Relaxed surfaces of Rb2Si4O9 (P63/m)

Miller indices refer to the conventional cell with roughly a = 6.7 Å, c = 9.7 Å. A slab's termination, or an adsorbate's site, needn't be the most stable one. Unless it was free, the lattice is the bulk crystal's, which may come from another functional.

A (10-10) slab (36 O, 8 Rb and 16 Si atoms), relaxed in r2SCAN+rVV10:
60
Lattice="6.7076 0 0 0 9.5361 0 0 0 27.4964" pbc="T T F"
O 4.956 7.152 8.172
Rb 0.112 5.278 8.682
Rb 0.112 9.027 8.682
O 6.679 2.384 8.896
Si 3.716 7.152 9.092
O 2.891 5.811 9.398
O 2.891 8.493 9.398
O 4.417 1.038 9.73
O 4.417 3.73 9.73
Si 5.27 2.384 9.885
Si 1.049 2.384 10.214
O 1.876 1.032 10.409
O 1.876 3.736 10.409
Si 3.343 0.05 10.744
Si 3.343 4.719 10.744
O 4.764 5.812 11.037
O 4.764 8.492 11.037
O 6.362 2.384 11.185
O 0.246 7.152 11.242
Si 5.364 7.152 11.658
O 2.404 5.76 11.883
O 2.404 8.544 11.883
Si 1.652 7.152 12.084
O 3.786 1.026 12.161
O 3.786 3.742 12.161
Rb 0.015 0.461 12.945
Rb 0.015 4.307 12.945
Si 3.592 2.384 12.965
O 5.327 7.152 13.312
O 1.193 7.152 13.699
O 2.161 2.384 13.798
O 4.734 2.384 14.184
Si 6.469 7.152 14.532
Rb 3.339 5.229 14.552
Rb 3.339 9.075 14.552
O 6.275 5.794 15.335
O 6.275 8.51 15.335
Si 1.701 2.384 15.412
O 0.95 0.992 15.614
O 0.95 3.776 15.614
Si 4.698 2.384 15.838
O 3.108 2.384 16.254
O 3.7 7.152 16.311
O 5.298 1.044 16.46
O 5.298 3.724 16.46
Si 0.011 4.818 16.752
Si 0.011 9.487 16.752
O 1.478 5.8 17.087
O 1.478 8.505 17.087
Si 2.305 7.152 17.282
Si 4.791 7.152 17.612
O 5.644 5.807 17.767
O 5.644 8.498 17.767
O 0.463 1.043 18.098
O 0.463 3.725 18.098
Si 6.345 2.384 18.405
O 3.383 7.152 18.6
Rb 3.242 0.509 18.814
Rb 3.242 4.259 18.814
O 5.106 2.384 19.325

A (10-11) slab (54 O, 12 Rb and 24 Si atoms), relaxed in r2SCAN+rVV10 with the first 38 atoms held:
90
Lattice="6.7076 0 0 3.3538 11.1661 0 0 0 30.6255" pbc="T T F"
O 2.792 4.96 12.187
O 5.55 8.675 12.621
Rb 3.354 10.732 12.753
O 2.463 1.311 12.911
O 6.977 2.855 13.01
O 8.134 8.432 13.019
Si 5.349 2.669 13.315
O 4.245 6.594 13.405
O 4.807 4.157 13.505
Si 1.662 2.396 13.763
Si 3.354 5.122 13.87
Si 5.046 7.848 13.977
O 1.901 6.087 14.236
O 2.463 3.651 14.336
Si 8.066 7.575 14.426
O 5.281 1.812 14.722
O 6.439 7.389 14.731
O 4.245 8.933 14.83
Rb 6.708 10.678 14.987
O 1.158 1.569 15.12
O 3.916 5.285 15.554
O 8.609 8.427 15.661
O 9.5 10.765 15.723
Si 6.405 1.171 15.773
Rb 6.708 4.591 15.814
Si 3.354 9.194 16.351
Rb 3.354 2.631 16.888
Si 3.657 6.051 16.929
O 3.916 7.624 16.979
O 4.807 9.962 17.041
O 6.146 1.937 17.148
O 2.196 5.653 17.582
Rb 6.708 7.71 17.714
O 9.17 9.456 17.872
O 4.78 5.41 17.98
O 6.977 10.999 17.971
Si 5.349 10.813 18.276
O 7.599 3.572 18.366
Rb 5.829 2.003 7.561
O 3.283 5.707 7.756
O 6.024 4.74 7.854
O 1.216 0.506 8.111
O 7.72 7.214 8.205
Si 1.824 5.906 8.403
Si 4.867 5.588 8.492
O 5.3 7.126 8.752
O 7.643 9.52 8.827
Si 6.515 8.262 9.1
Si 4.631 10.881 9.439
O 5.296 9.364 9.482
O 1.772 5.132 9.798
O 4.217 0.947 9.855
Si 8.155 10.623 9.89
O 4.367 4.99 9.992
O 9.763 10.522 10.016
O 2.747 2.872 10.638
Si 3.005 4.428 10.71
O 7.027 7.758 10.651
O 1.929 0.428 10.776
Rb 3.422 7.762 10.797
Si 3.215 1.411 11.232
O 7.564 10.199 11.412
Rb 6.601 5.329 11.835
Si 7.001 8.781 11.895
O 4.699 1.819 12.113
O 1.546 1.171 18.332
Si 8.36 10.547 18.733
Si 6.88 1.995 18.769
Si 1.641 4.865 18.907
O 5.82 0.688 19.211
Si 4.596 4.836 19.526
O 7.439 5.988 19.573
O 5.331 3.394 19.697
O 5.218 10.049 19.69
O 2.995 4.521 19.76
O 7.829 9.833 20.12
Rb 3.168 7.863 20.297
O 7.295 2.182 20.441
O 6.116 7.861 20.64
O 5.046 5.775 20.739
Si 6.335 9.443 20.828
Rb 3.215 1.548 20.964
Si 6.767 6.283 21.106
Si 6.229 3.178 21.205
O 6.984 4.549 21.584
O 7.874 6.82 22.116
O 6.064 10.224 22.151
Rb 9.895 11.065 22.162
O 5.33 2.502 22.291
Rb 2.84 4.917 22.838

A (11-22) slab (72 O, 16 Rb and 32 Si atoms), relaxed in r2SCAN+rVV10 with the first 56 atoms held:
120
Lattice="11.6589 0 0 0 11.618 0 0 0 29.7341" pbc="T T F"
O 3.123 4.456 12.248
O 4.741 2.449 12.329
O 0.628 4.646 12.269
Si 4.702 0.802 12.384
Rb 8.256 7.745 12.445
Rb 2.427 9.682 12.445
O 10.416 2.894 12.549
O 6.134 0.19 12.728
O 0.047 11.428 13.095
O 8.307 1.353 13.167
Si 4.095 3.68 13.248
O 9.905 5.365 13.275
O 8.117 10.455 13.436
O 5.553 6.972 13.555
O 3.766 0.444 13.715
Si 9.575 2.129 13.743
O 5.364 4.456 13.824
O 1.964 5.999 13.896
O 7.536 5.619 14.263
O 3.254 2.915 14.442
Rb 11.244 7.745 14.546
Rb 5.414 9.682 14.546
Si 8.968 5.007 14.607
O 1.383 1.163 14.722
O 10.547 1.353 14.743
O 8.929 3.36 14.662
Si 0.041 0 14.867
Si 2.964 1.327 14.855
Si 5.87 5.809 14.867
Si 8.776 10.291 14.879
O 1.194 10.265 14.991
O 10.357 10.455 15.012
Si 2.773 6.611 15.127
O 2.812 8.258 15.072
Rb 6.327 1.936 15.188
Rb 0.497 3.873 15.188
O 8.486 8.703 15.292
O 4.205 5.999 15.472
O 9.776 5.619 15.838
O 6.377 7.162 15.91
Si 2.165 9.489 15.991
O 7.975 11.174 16.019
O 6.188 4.646 16.18
O 3.624 1.163 16.298
O 1.836 6.253 16.459
Si 7.646 7.938 16.487
O 0.035 0.19 16.639
O 3.434 10.265 16.567
O 5.606 11.428 17.006
O 1.325 8.724 17.186
Rb 9.314 1.936 17.289
Rb 3.485 3.873 17.289
Si 7.039 10.816 17.35
O 7 9.168 17.406
O 11.113 6.972 17.465
O 8.617 7.162 17.486
Rb 3.342 8.42 8.144
Rb 8.213 10.406 8.128
O 1.627 10.688 8.18
O 5.661 6.555 8.297
O 10.627 9.885 8.484
Rb 3.608 0.628 8.699
Si 0.396 10.233 9.038
O 5.315 10.02 9.118
Si 6.508 6.81 9.548
O 8.038 5.913 9.557
O 0.964 8.738 9.798
O 7.113 8.279 9.935
Si 9.507 5.993 10.049
O 10.383 7.26 10.185
Si 6.077 9.559 10.395
O 0.224 11.146 10.476
O 10.043 4.675 10.724
Si 0.053 8.068 10.898
O 5.898 6.265 11.013
O 7.224 10.596 10.965
O 4.039 0.109 11.162
Rb 7.07 3.736 11.644
O 5.251 8.742 11.644
O 9.431 11.453 11.567
O 0.9 6.964 11.718
Si 10.955 10.897 11.77
O 3.363 6.868 11.873
O 10.964 9.14 11.893
Si 4.96 7.151 12.056
Si 10.753 4.413 12.218
Si 7.829 11.512 12.242
Si 2.051 5.777 12.285
Si 3.812 0.095 17.477
Si 9.767 5.819 17.458
O 0.649 2.424 17.71
Si 6.821 4.477 17.665
Si 1.09 7.141 17.697
O 8.42 4.698 17.759
Si 0.793 0.799 17.908
O 10.822 4.592 17.968
O 6.505 2.797 18.075
O 2.26 0.17 18.173
Rb 10.497 9.57 18.202
O 4.466 1.054 18.732
O 5.954 5.312 18.723
O 7.844 11.364 18.67
Si 0.214 3.646 18.798
Rb 4.429 7.613 18.815
O 1.712 7.042 19.115
O 11.519 0.44 19.245
Si 5.47 2.196 19.261
O 1.525 4.217 19.371
Si 7.843 0.765 19.892
O 10.845 2.867 19.851
O 4.78 3.408 20.011
O 6.471 1.328 20.336
Si 5.769 4.816 20.364
O 9.229 1.013 20.494
Si 10.979 1.37 20.506
O 7.144 4.229 20.87
O 4.898 5.941 21.019
Rb 2.315 5.622 21.376
O 11.396 1.233 21.97
Rb 9.276 3.732 22.168

A (11-21) slab (72 O, 16 Rb and 32 Si atoms), relaxed in r2SCAN+rVV10 with the first 44 atoms held:
120
Lattice="11.6589 0 0 5.8703 10.0732 0 0 0 28.4694" pbc="T T F"
O 11.193 5.091 12.023
Si 14.798 6.048 12.024
Si 6.864 9.719 12.009
O 7.666 8.28 12.074
O 16.942 9.517 12.067
O 15.606 7.407 12.234
Si 9.924 4.173 12.324
O 4.586 3.148 12.563
O 10.571 2.712 12.799
Rb 7.344 1.987 12.916
O 1.653 0.731 12.975
Si 15.6 8.964 13.101
O 12.017 7.125 13.226
Rb 6.327 5.869 13.286
O 3.1 5.144 13.402
O 9.084 4.708 13.638
Si 3.746 3.683 13.877
O 9.723 0.448 13.967
O 14.257 8.412 14.134
O 11.875 9.649 14.128
Si 10.531 1.807 14.177
O 2.477 2.765 14.179
Si 12.676 8.209 14.192
O 5.094 8.286 14.278
O 3.636 0.529 14.489
Rb 9.314 7.586 14.497
Si 1.97 1.132 14.682
O 11.964 1.736 14.876
Rb 12.156 4.752 14.868
O 4.717 4.052 15.087
Si 5.068 0.457 15.188
O 9.595 2.689 15.237
O 7.213 3.926 15.231
Si 8.794 4.128 15.173
O 7.334 9.573 15.186
O 5.876 1.816 15.398
Si 6.065 8.655 15.488
O 12.386 7.63 15.727
O 6.712 7.194 15.963
O 9.453 5.213 16.139
Rb 15.143 6.469 16.079
Si 5.87 3.373 16.264
Rb 8.256 0.278 16.449
O 2.288 1.534 16.39
O 5.582 1.554 8.001
O 6.824 9.521 8.06
O 3.237 3.263 8.17
Rb 11.189 8.534 8.227
Rb 13.595 5.533 8.479
Si 4.087 2.055 8.578
O 8.754 5.033 8.787
O 3.342 0.646 8.889
Rb 10.316 1.03 8.93
O 11.214 3.652 9.022
Si 7.896 9.738 9.151
Rb 5.241 7.456 9.327
O 14.302 8.602 9.342
Si 6.474 1.82 9.36
O 7.664 2.842 9.359
O 5.953 4.728 9.465
Si 10.214 4.764 9.475
O 8.723 8.385 9.679
O 11.029 6.162 9.841
Si 7.573 4.55 9.965
O 4.986 2.443 10.111
O 6.81 0.494 10.187
O 1.358 0.28 10.537
Si 13.517 9.122 10.607
O 7.704 6.126 10.759
Si 5.232 4.002 10.879
O 9.235 4.075 10.884
O 12.144 8.259 10.943
Rb 13.153 3.092 11.031
O 4.02 5.109 10.987
Si 8.591 7.427 10.993
O 13.341 6.089 11.326
O 6.758 3.97 11.486
Si 11.645 6.697 11.467
Rb 4.335 0.199 11.756
O 9.975 7.292 11.809
O 14.357 9.576 11.942
O 10.836 9.623 16.56
O 5.453 9.28 16.912
Si 11.591 8.281 17.018
O 5.827 4.913 17.137
Si 2.969 2.646 17.308
O 4.524 2.815 17.315
Si 6.693 6.215 17.3
O 13.81 4.109 17.402
O 6.985 2.565 17.458
Rb 11.312 1.947 17.561
O 11.368 4.846 17.683
O 10.496 7.423 17.849
Si 9.608 5.091 17.906
Rb 8.307 9.343 17.876
O 8.119 5.988 17.985
O 15.086 8.484 18.176
O 12.613 8.743 18.2
O 9.223 3.523 18.273
Si 5.055 8.533 18.287
Si 12.775 4.86 18.433
O 5.879 7.18 18.449
Si 7.885 2.693 18.773
O 13.41 6.316 18.845
O 2.605 2.022 18.87
O 8.592 1.043 19.053
Si 14.938 9.642 19.422
O 9.95 5.649 19.506
Si 12.967 7.769 19.473
Si 10.175 7.249 19.561
O 16.612 9.562 19.595
O 12.828 3.967 19.834
O 7.228 3.093 20.131
O 9.056 8.175 20.106
Si 2.281 2.867 20.192
Rb 5.266 1.139 20.265
O 11.625 7.554 20.313
O 13.98 8.718 20.378
Rb 7.39 5.722 20.821
O 2.987 2.605 21.509

A (0001) slab (72 O, 16 Rb and 32 Si atoms), relaxed in r2SCAN+rVV10:
120
Lattice="6.7076 0 0 0 11.618 0 0 0 34.9723" pbc="T T F"
Rb 3.827 6.072 7.044
O 6.589 1.893 8.088
O 2.958 8.053 8.631
Rb 0.434 8.499 8.594
O 5.481 11.007 9.007
Si 6.522 0.612 9.139
O 2.752 5.173 9.066
O 1.287 0.014 9.311
O 5.476 4.131 9.289
Si 6.494 2.9 9.414
O 5.018 6.757 9.477
Si 3.694 7.705 9.971
O 1.181 3.318 10.063
Si 1.843 4.844 10.273
Si 5.568 5.475 10.258
O 5.975 1.636 10.354
O 0.462 5.76 10.413
O 4.643 8.977 10.514
Si 4.862 10.549 10.481
Si 1.909 10.972 10.693
O 3.505 11.391 10.666
O 1.706 9.437 10.825
O 3.145 7.072 11.379
O 4.936 5.276 11.71
O 5.918 10.83 11.652
O 2.462 4.69 11.764
Rb 3.565 2.232 11.877
O 1.379 0.247 11.955
Rb 0.105 7.883 12.141
Si 3.462 5.836 12.609
Si 0.05 11.573 12.963
Rb 0.144 3.943 13.184
Rb 3.319 9.497 13.191
O 5.196 0.263 13.639
O 2.022 6.31 13.589
O 4.427 6.988 13.603
O 3.877 4.564 13.815
O 0.557 10.26 13.862
O 0.66 1.249 13.954
O 4.775 2.473 15.038
O 6.547 6.259 15.022
Si 1.453 6.658 15.03
Si 5.129 7.096 15.034
O 3.056 0.478 15.055
Si 4.683 0.842 15.054
O 2.196 2.954 15.141
Si 3.667 3.705 15.122
Si 1.682 1.383 15.176
O 1.472 8.299 15.247
O 5.583 8.703 15.161
Si 0.316 9.473 15.245
O 2.012 5.919 16.322
O 5.29 0.205 16.385
O 4.339 6.862 16.403
O 3.993 4.372 16.539
O 0.973 1.162 16.582
O 0.546 10.273 16.599
Rb 0.009 3.898 16.88
Rb 3.395 9.726 16.915
Si 3.383 5.753 17.432
Si 6.678 0.056 17.54
Rb 3.345 1.911 18.093
Rb 6.666 7.701 18.057
O 6.068 1.437 18.433
O 2.381 4.647 18.39
O 2.807 7.154 18.373
O 4.771 5.604 18.588
O 5.722 10.565 18.569
O 1.342 11.508 18.651
Si 3.038 7.954 19.728
O 1.882 9.128 19.725
O 1.158 2.855 19.831
Si 1.672 4.426 19.796
O 4.479 8.724 19.812
Si 6.394 2.104 19.85
O 5.287 3.336 19.934
Si 5.379 4.967 19.918
O 0.298 5.331 19.917
Si 4.932 10.331 19.938
Si 1.901 10.769 19.942
O 3.514 11.168 19.95
O 2.694 4.56 21.019
O 2.797 7.167 21.11
O 6.184 1.245 21.157
O 4.866 5.546 21.334
O 5.634 10.439 21.37
O 1.332 11.117 21.383
Rb 3.21 1.866 21.788
Rb 0.035 7.93 21.781
Si 3.304 5.854 22.009
Si 6.599 11.591 22.364
Rb 3.248 9.544 22.831
O 1.975 5.562 23.017
Rb 6.496 3.577 23.096
O 0.892 1.119 23.208
O 5.126 0.533 23.262
O 4.143 6.597 23.32
O 0.209 10.355 23.593
O 1.648 7.99 24.148
O 6.557 6.036 24.306
Si 1.444 6.455 24.279
Si 5.199 6.878 24.491
O 5.418 8.45 24.458
O 2.892 0.049 24.559
O 4.087 4.173 24.618
Si 4.494 0.334 24.714
Si 1.511 0.965 24.699
O 2.173 2.491 24.909
Si 6.367 9.722 25.001
O 5.043 10.67 25.496
Si 3.568 2.909 25.558
O 4.586 1.678 25.683
O 2.066 5.795 25.661
Si 3.54 5.197 25.834
O 0.602 0.636 25.906
O 4.581 6.419 25.966
O 0.396 9.374 26.341
Rb 2.92 8.928 26.378
O 3.472 3.916 26.884
Rb 6.234 11.355 27.928

A (10-10) slab (54 O, 12 Rb and 24 Si atoms), relaxed in r2SCAN+rVV10 with the first 40 atoms held:
90
Lattice="6.7076 0 0 0 9.5361 0 0 0 33.3054" pbc="T T F"
Rb 0 0.558 12.78
Rb 0 4.21 12.78
Si 3.657 2.384 12.973
O 5.281 7.152 13.293
O 2.196 2.384 13.737
O 1.158 7.152 13.759
O 4.78 2.384 14.203
Si 6.405 7.152 14.524
Rb 3.354 5.326 14.716
Rb 3.354 8.978 14.716
Si 1.692 2.384 15.326
O 6.146 5.783 15.3
O 6.146 8.522 15.3
O 0.891 1.015 15.49
O 0.891 3.753 15.49
Si 4.712 2.384 15.851
O 3.085 2.384 16.208
O 5.255 1.015 16.463
O 5.255 3.753 16.463
Si 0 0 16.653
Si 0 4.768 16.653
O 1.453 5.783 16.843
O 1.453 8.522 16.843
O 3.623 7.152 17.097
Si 1.995 7.152 17.455
O 5.817 5.783 17.816
O 5.817 8.522 17.816
O 0.562 1.015 18.006
O 0.562 3.753 18.006
Si 5.016 7.152 17.98
Rb 3.354 0.558 18.589
Rb 3.354 4.21 18.589
Si 0.303 2.384 18.781
O 1.927 7.152 19.102
O 5.55 2.384 19.546
O 4.512 7.152 19.568
O 1.427 2.384 20.012
Si 3.051 7.152 20.333
Rb 0 5.326 20.525
Rb 0 8.978 20.525
O 4.93 7.152 8.177
Rb 0.111 5.296 8.667
Rb 0.111 9.008 8.667
O 6.692 2.384 8.82
Si 3.71 7.152 9.125
O 2.869 5.816 9.424
O 2.869 8.488 9.424
O 4.409 1.035 9.694
O 4.409 3.733 9.694
Si 5.262 2.384 9.805
Si 1.058 2.384 10.15
O 1.878 1.035 10.408
O 1.878 3.733 10.408
Si 3.347 0.047 10.752
Si 3.347 4.721 10.752
O 4.769 5.821 11
O 4.769 8.483 11
O 6.355 2.384 11.086
O 0.256 7.152 11.279
Si 5.364 7.152 11.651
O 2.417 5.761 11.929
O 2.417 8.544 11.929
Si 1.655 7.152 12.143
O 3.835 1.023 12.157
O 3.835 3.745 12.157
O 2.873 5.791 21.148
O 2.873 8.513 21.148
Si 5.053 2.384 21.162
O 4.291 0.993 21.376
O 4.291 3.775 21.376
Si 1.344 2.384 21.655
O 6.452 2.384 22.027
O 0.353 7.152 22.219
O 1.939 1.053 22.305
O 1.939 3.715 22.305
Si 3.361 4.815 22.554
Si 3.361 9.489 22.554
O 4.83 5.803 22.898
O 4.83 8.501 22.898
Si 5.649 7.152 23.155
Si 1.445 7.152 23.501
O 2.298 5.803 23.612
O 2.298 8.501 23.612
O 3.839 1.048 23.881
O 3.839 3.72 23.881
Si 2.998 2.384 24.181
O 0.016 7.152 24.486
Rb 6.596 0.528 24.639
Rb 6.596 4.24 24.639
O 1.778 2.384 25.128
